Relaxed structures: P6/mmm VB2(10-11) on Fm-3m Ca(100)

8 cells of VB2(10-11) on 6 of Ca(100), with [10-1-2] along [011]; the film is strained by −1.0% and −1.3% in the plane and +0.6% along its normal. The learned potential PET-MAD placed the film on the substrate, for up to three pairs of terminations. DFT then relaxed up to 6 Å on each side of the interface, with the rest of the substrate held and the rest of the film rigid, and the same atoms of each slab alone.

The interface (96 B, 30 Ca and 48 V atoms), relaxed in r2SCAN+rVV10:
174
Lattice="7.8559 0 0 0 11.7839 0 0 0 38.4" pbc="T T F"
Ca 3.927 3.919 7.298
Ca 7.855 3.919 7.298
Ca 3.927 7.847 7.298
Ca 7.855 7.847 7.298
Ca 3.927 11.775 7.298
Ca 7.855 11.775 7.298
Ca 1.961 1.96 9.982
Ca 5.889 1.96 9.982
Ca 1.961 5.888 9.982
Ca 5.889 5.888 9.982
Ca 1.961 9.816 9.982
Ca 5.889 9.816 9.982
Ca 0 0 12.743
Ca 3.928 0 12.743
Ca 0 3.928 12.743
Ca 3.928 3.928 12.743
Ca 0 7.856 12.743
Ca 3.928 7.856 12.743
Ca 1.941 1.958 15.453
Ca 5.868 1.98 15.453
Ca 1.985 5.875 15.535
Ca 5.872 5.899 15.527
Ca 1.947 9.824 15.526
Ca 5.915 9.848 15.535
Ca 7.802 0.577 18.459
Ca 3.877 3.375 18.463
Ca 7.789 4.162 18.478
Ca 0.02 7.753 18.469
Ca 3.947 7.985 18.467
Ca 3.863 11.584 18.478
B 4.581 1.261 20.606
B 0.655 2.717 20.609
B 0.647 5.684 20.617
B 4.575 10.078 20.619
B 4.622 4.209 20.716
B 4.616 7.142 20.738
B 0.687 8.621 20.736
B 0.695 11.553 20.718
B 0.052 1.244 21.147
V 2.299 1.264 21.07
B 3.981 2.734 21.149
V 6.227 2.714 21.07
V 2.291 4.216 21.11
B 3.97 5.672 21.112
V 6.224 5.684 21.078
V 2.289 7.132 21.112
V 6.218 8.631 21.111
B 0.042 10.091 21.113
V 2.296 10.078 21.079
V 6.218 11.547 21.111
B 0.055 4.198 21.155
B 0.046 7.15 21.168
B 3.974 8.612 21.167
B 3.983 11.564 21.156
B 6.844 1.251 22.597
B 2.916 2.728 22.597
B 6.841 4.197 22.591
B 2.922 5.671 22.61
B 6.843 7.145 22.61
B 2.915 8.617 22.611
B 6.85 10.092 22.61
B 2.913 11.565 22.592
V 4.59 1.249 22.945
V 0.662 2.73 22.945
V 4.593 4.193 22.967
V 0.657 5.67 22.956
V 4.592 7.153 22.977
V 0.663 8.61 22.977
V 4.585 10.093 22.957
V 0.665 11.57 22.968
B 2.34 1.255 23.253
B 6.268 2.724 23.253
B 2.342 4.199 23.266
B 6.265 5.67 23.258
B 2.342 7.141 23.27
B 6.269 8.622 23.27
B 2.337 10.093 23.258
B 6.27 11.564 23.266
B 1.234 1.255 24.576
B 5.162 2.724 24.576
B 1.23 4.198 24.577
B 5.165 5.671 24.583
B 1.232 7.143 24.583
B 5.161 8.62 24.583
B 1.236 10.092 24.583
B 5.158 11.565 24.577
V 6.854 1.254 24.923
V 2.926 2.725 24.923
V 6.852 4.198 24.923
V 2.928 5.671 24.925
V 6.852 7.143 24.927
V 2.924 8.62 24.927
V 6.856 10.092 24.925
V 2.924 11.565 24.923
B 4.607 1.253 25.241
B 0.679 2.726 25.241
B 4.607 4.199 25.241
B 0.679 5.672 25.241
B 4.607 7.145 25.241
B 0.679 8.618 25.241
B 4.607 10.091 25.241
B 0.679 11.564 25.241
B 3.494 1.254 26.552
B 7.422 2.727 26.552
B 3.494 4.199 26.552
B 7.422 5.672 26.552
B 3.494 7.145 26.552
B 7.422 8.618 26.552
B 3.494 10.091 26.552
B 7.422 11.564 26.552
V 1.252 1.253 26.882
V 5.18 2.726 26.882
V 1.252 4.199 26.882
V 5.18 5.672 26.882
V 1.252 7.145 26.882
V 5.18 8.618 26.882
V 1.252 10.091 26.882
V 5.18 11.564 26.882
B 6.872 1.253 27.206
B 2.944 2.726 27.206
B 6.872 4.199 27.206
B 2.944 5.672 27.206
B 6.872 7.145 27.206
B 2.944 8.618 27.206
B 6.872 10.091 27.206
B 2.944 11.564 27.206
B 5.766 1.253 28.519
B 1.838 2.726 28.519
B 5.766 4.199 28.519
B 1.838 5.672 28.519
B 5.766 7.145 28.519
B 1.838 8.618 28.519
B 5.766 10.091 28.519
B 1.838 11.564 28.519
V 3.522 1.253 28.811
V 7.45 2.726 28.811
V 3.522 4.199 28.811
V 7.45 5.672 28.811
V 3.522 7.145 28.811
V 7.45 8.618 28.811
V 3.522 10.091 28.811
V 7.45 11.564 28.811
B 1.272 1.253 29.186
B 5.2 2.726 29.186
B 1.272 4.199 29.186
B 5.2 5.672 29.186
B 1.272 7.145 29.186
B 5.2 8.618 29.186
B 1.272 10.091 29.186
B 5.2 11.564 29.186
B 0.235 1.253 30.688
V 5.855 1.253 30.688
V 1.927 2.726 30.688
B 4.163 2.726 30.688
B 0.235 4.199 30.688
V 5.855 4.199 30.688
V 1.927 5.672 30.688
B 4.163 5.672 30.688
B 0.235 7.145 30.688
V 5.855 7.145 30.688
V 1.927 8.618 30.688
B 4.163 8.618 30.688
B 0.235 10.091 30.688
V 5.855 10.091 30.688
V 1.927 11.564 30.688
B 4.163 11.564 30.688
B 3.528 1.253 31.13
B 7.457 2.726 31.13
B 3.528 4.199 31.13
B 7.457 5.672 31.13
B 3.528 7.145 31.13
B 7.457 8.618 31.13
B 3.528 10.091 31.13
B 7.457 11.564 31.13

The strained slab of P6/mmm VB2(10-11) alone (96 B and 48 V atoms), relaxed in r2SCAN+rVV10:
144
Lattice="7.8559 0 0 0 11.7839 0 0 0 24" pbc="T T F"
B 4.591 1.258 6.778
B 0.663 2.731 6.778
B 4.591 4.204 6.778
B 0.663 5.677 6.778
B 4.591 7.15 6.778
B 0.663 8.623 6.778
B 4.591 10.095 6.778
B 0.663 11.569 6.778
B 0.027 1.258 7.168
V 2.274 1.258 7.197
B 3.955 2.731 7.169
V 6.202 2.731 7.197
B 0.027 4.204 7.169
V 2.274 4.204 7.197
B 3.955 5.677 7.168
V 6.202 5.677 7.197
B 0.027 7.15 7.168
V 2.274 7.15 7.197
B 3.955 8.623 7.168
V 6.202 8.623 7.197
B 0.027 10.096 7.168
V 2.274 10.096 7.197
B 3.955 11.569 7.168
V 6.202 11.569 7.197
B 6.852 1.258 8.691
B 2.924 2.731 8.691
B 6.852 4.204 8.691
B 2.924 5.677 8.691
B 6.852 7.15 8.691
B 2.924 8.623 8.691
B 6.852 10.096 8.691
B 2.924 11.569 8.691
V 4.593 1.258 9.065
V 0.665 2.731 9.065
V 4.593 4.204 9.065
V 0.665 5.677 9.065
V 4.593 7.15 9.065
V 0.665 8.623 9.065
V 4.593 10.096 9.065
V 0.665 11.569 9.065
B 2.35 1.258 9.37
B 6.278 2.731 9.37
B 2.35 4.204 9.37
B 6.278 5.677 9.37
B 2.35 7.15 9.37
B 6.278 8.623 9.37
B 2.35 10.096 9.37
B 6.278 11.569 9.37
B 1.236 1.258 10.679
B 5.164 2.731 10.679
B 1.236 4.204 10.679
B 5.164 5.677 10.679
B 1.236 7.15 10.679
B 5.164 8.623 10.679
B 1.236 10.095 10.679
B 5.164 11.569 10.679
V 6.849 1.258 11.022
V 2.921 2.731 11.022
V 6.849 4.204 11.022
V 2.921 5.677 11.022
V 6.849 7.15 11.022
V 2.921 8.623 11.022
V 6.849 10.096 11.022
V 2.921 11.569 11.022
B 4.607 1.258 11.339
B 0.679 2.731 11.339
B 4.607 4.204 11.339
B 0.679 5.676 11.339
B 4.607 7.149 11.339
B 0.679 8.623 11.339
B 4.607 10.095 11.339
B 0.679 11.569 11.339
B 3.495 1.258 12.65
B 7.423 2.731 12.65
B 3.495 4.204 12.65
B 7.423 5.677 12.65
B 3.495 7.15 12.65
B 7.423 8.623 12.65
B 3.495 10.096 12.65
B 7.423 11.569 12.65
V 1.253 1.257 12.981
V 5.18 2.73 12.981
V 1.253 4.203 12.981
V 5.18 5.676 12.981
V 1.253 7.149 12.981
V 5.18 8.622 12.981
V 1.253 10.095 12.981
V 5.18 11.568 12.981
B 6.872 1.258 13.304
B 2.944 2.731 13.304
B 6.872 4.204 13.304
B 2.944 5.677 13.304
B 6.872 7.15 13.304
B 2.944 8.623 13.304
B 6.872 10.096 13.304
B 2.944 11.569 13.304
B 5.766 1.258 14.618
B 1.838 2.731 14.618
B 5.766 4.204 14.618
B 1.838 5.677 14.618
B 5.766 7.15 14.618
B 1.838 8.623 14.618
B 5.766 10.096 14.618
B 1.838 11.569 14.618
V 3.522 1.258 14.909
V 7.45 2.731 14.909
V 3.522 4.204 14.909
V 7.45 5.677 14.909
V 3.522 7.15 14.909
V 7.45 8.623 14.909
V 3.522 10.096 14.909
V 7.45 11.569 14.909
B 1.272 1.258 15.284
B 5.2 2.731 15.284
B 1.272 4.204 15.284
B 5.2 5.677 15.284
B 1.272 7.15 15.284
B 5.2 8.623 15.284
B 1.272 10.096 15.284
B 5.2 11.569 15.284
B 0.235 1.258 16.786
V 5.856 1.257 16.787
V 1.928 2.73 16.787
B 4.163 2.731 16.786
B 0.235 4.204 16.786
V 5.856 4.203 16.787
V 1.928 5.676 16.787
B 4.163 5.677 16.786
V 5.856 7.149 16.787
B 0.235 7.15 16.786
V 1.928 8.622 16.787
B 4.163 8.623 16.786
B 0.235 10.096 16.786
V 5.856 10.095 16.787
V 1.928 11.568 16.787
B 4.163 11.569 16.786
B 3.529 1.258 17.228
B 7.457 2.731 17.228
B 3.529 4.204 17.228
B 7.457 5.677 17.228
B 3.529 7.15 17.228
B 7.457 8.623 17.228
B 3.529 10.096 17.228
B 7.457 11.569 17.228
